Relaxed point defects in Cd5In6Al4S20 (I-4)

Each is one defect in a periodic cell, named by the atoms that it adds and removes. Nearby atoms may have rearranged, and its site needn't be the most stable one. Unless it was free, the lattice is the bulk crystal's, which may come from another functional.

Zn in place of one In atom (Al8Cd10In11S40Zn, charge -1), relaxed in r2SCAN+rVV10:
70
Lattice="0 0 10.9102 12.4052 0 0 0 12.4052 0" pbc="T T T"
Al 3.718 1.259 0.015
Cd 7.439 2.442 0.001
Cd 2.441 4.971 -0.001
In 6.204 6.205 0.002
Cd 9.967 7.44 0.001
Cd 4.971 9.967 0.002
Al 8.691 11.15 0.014
S 2.056 0.602 1.387
S 5.382 1.925 1.402
S 9.492 3.061 1.375
S 0.386 4.413 1.372
S 12.023 8 1.371
S 2.919 9.343 1.373
S 7.029 10.482 1.402
S 10.355 11.808 1.384
S 4.417 5.45 1.525
S 7.989 6.961 1.524
In 6.205 0.001 2.735
In 1.18 2.496 2.75
In 8.759 4.969 2.767
In 3.647 7.44 2.772
In 11.227 9.916 2.751
S 8.134 0.832 4.033
S 11.679 1.683 4.014
S 0.73 10.727 4.014
S 4.274 11.58 4.032
S 3.128 3.304 4.073
S 6.811 4.153 4.067
S 10.642 5.786 4.135
S 1.764 6.624 4.138
S 5.602 8.256 4.065
S 9.281 9.109 4.075
Al 7.464 2.472 5.438
Al 4.945 9.936 5.433
Zn 0.001 0.001 5.454
Cd 3.659 1.213 5.451
Cd 11.2 3.66 5.46
Al 2.473 4.946 5.476
Cd 6.203 6.205 5.455
Al 9.936 7.463 5.475
Cd 1.209 8.751 5.462
Cd 8.75 11.2 5.453
S 5.787 1.761 6.776
S 9.108 3.132 6.837
S 4.152 5.604 6.845
S 8.255 6.806 6.844
S 3.303 9.28 6.837
S 6.622 10.644 6.773
S 1.681 0.731 6.895
S 0.833 4.272 6.88
S 11.576 8.137 6.878
S 10.728 11.677 6.899
In 4.97 3.649 8.135
In 7.438 8.759 8.137
In 9.914 1.182 8.156
In 0 6.204 8.173
In 2.497 11.23 8.158
S 6.957 4.419 9.387
S 5.45 7.99 9.388
S 8.001 0.388 9.54
S 11.804 2.057 9.524
S 3.069 2.92 9.536
S 10.484 5.382 9.509
S 1.924 7.028 9.507
S 9.341 9.49 9.535
S 0.605 10.356 9.524
S 4.411 12.023 9.54
Cd 0.003 0.004 10.909
Al 11.15 3.719 10.897
Al 1.259 8.691 10.895

Zn in place of one In atom (Al8Cd10In11S40Zn, charge +1), loosely relaxed in r2SCAN+rVV10:
70
Lattice="0 0 10.9102 12.4052 0 0 0 12.4052 0" pbc="T T T"
Cd 7.432 2.463 0.043
In 6.176 6.159 0.006
Cd 9.905 7.475 0.021
Al 1.259 8.688 0.024
Al 8.699 11.171 0.003
Cd 5.014 9.884 0.065
S 2.054 0.583 1.34
S 0.387 4.462 1.297
S 5.359 1.925 1.422
S 9.531 3.057 1.379
S 12.003 7.972 1.375
S 2.919 9.33 1.411
S 7.08 10.462 1.416
S 10.384 11.848 1.365
S 4.373 5.382 1.526
S 7.938 6.967 1.529
Zn 1.238 2.538 1.954
In 8.743 4.972 2.727
In 11.163 9.897 2.678
In 6.226 12.397 2.691
In 3.647 7.387 2.763
S 0.775 10.678 3.898
S 8.174 0.834 3.978
S 6.786 4.143 4.006
S 5.606 8.226 4.024
S 9.251 9.141 4.046
S 4.288 11.533 3.988
S 10.631 5.853 4.073
S 1.715 6.55 4.088
S 0.267 2.231 4.228
S 2.248 2.923 4.288
Al 7.463 2.473 5.352
Cd 6.234 6.197 5.405
Al 9.904 7.5 5.449
Cd 1.206 8.667 5.426
Al 4.957 9.888 5.404
Cd 8.631 11.193 5.402
Cd 3.764 1.026 5.528
Cd 11.151 3.964 5.627
Al 2.288 4.968 5.566
In 0.155 12.366 5.551
S 5.828 1.758 6.737
S 4.149 5.462 6.697
S 9.101 3.121 6.768
S 8.252 6.805 6.825
S 11.548 8.215 6.835
S 3.295 9.208 6.78
S 6.584 10.624 6.784
S 10.625 11.728 6.892
S 1.86 0.688 7.137
S 0.758 4.368 7.076
In 4.982 3.617 8.137
In 9.856 1.26 8.22
In 7.422 8.736 8.152
In 12.329 6.372 8.279
In 2.619 11.04 8.292
S 6.965 4.402 9.371
S 5.427 7.947 9.383
S 7.962 0.409 9.545
S 11.798 2.091 9.49
S 3.088 2.884 9.523
S 10.398 5.434 9.495
S 1.945 7.089 9.491
S 9.344 9.515 9.514
S 0.6 10.319 9.518
S 4.512 11.952 9.577
Cd 0.012 0.004 10.834
Cd 2.446 4.994 10.819
Al 3.749 1.211 10.9
Al 11.13 3.775 10.851

Zn in place of one In atom (Al8Cd10In11S40Zn, atomic moments summing to 0.7 μB), loosely relaxed in r2SCAN+rVV10:
70
Lattice="0 0 10.9102 12.4052 0 0 0 12.4052 0" pbc="T T T"
Cd 0.058 0.026 0.031
Al 3.702 1.26 0.041
Cd 7.424 2.457 0.02
Cd 2.408 4.962 0.015
In 6.177 6.18 -0.001
Cd 4.988 9.953 0.014
Al 8.703 11.156 0.016
S 12.022 7.955 1.338
S 2.051 0.67 1.426
S 5.379 1.937 1.426
S 9.501 3.059 1.38
S 0.39 4.376 1.379
S 2.919 9.335 1.365
S 7.052 10.473 1.406
S 10.378 11.815 1.391
S 4.401 5.421 1.542
S 7.97 6.964 1.503
Zn 1.232 2.547 2.467
In 6.222 0 2.709
In 8.737 4.976 2.744
In 11.185 9.853 2.676
In 3.651 7.432 2.761
S 11.898 1.899 3.907
S 0.776 10.615 3.912
S 8.163 0.836 4.02
S 2.861 3.197 4.045
S 4.294 11.568 4.016
S 6.792 4.149 4.051
S 10.626 5.832 4.087
S 1.741 6.61 4.095
S 5.602 8.254 4.057
S 9.276 9.12 4.077
In 0.028 0.008 5.412
Cd 3.731 1.225 5.383
Al 7.465 2.477 5.414
Al 2.416 4.931 5.44
Cd 6.205 6.205 5.442
Al 4.948 9.927 5.43
Cd 8.66 11.185 5.429
Cd 11.177 3.776 5.453
Al 9.923 7.468 5.477
Cd 1.215 8.67 5.487
S 5.8 1.758 6.764
S 9.123 3.125 6.805
S 4.137 5.546 6.779
S 8.249 6.801 6.844
S 3.293 9.28 6.829
S 6.597 10.639 6.802
S 0.805 4.269 6.885
S 11.569 8.132 6.883
S 10.644 11.669 6.939
S 1.793 0.768 6.965
In 4.96 3.639 8.139
In 9.884 1.236 8.22
In 12.4 6.205 8.203
In 7.429 8.743 8.153
In 2.545 11.184 8.225
S 6.957 4.411 9.375
S 5.432 7.975 9.387
S 11.818 2.049 9.517
S 3.068 2.916 9.539
S 10.467 5.36 9.495
S 1.942 7.023 9.493
S 9.345 9.496 9.53
S 0.603 10.364 9.528
S 7.979 0.394 9.554
S 4.441 12.029 9.569
Al 11.175 3.722 10.899
Cd 9.949 7.418 10.882
Al 1.265 8.679 10.88
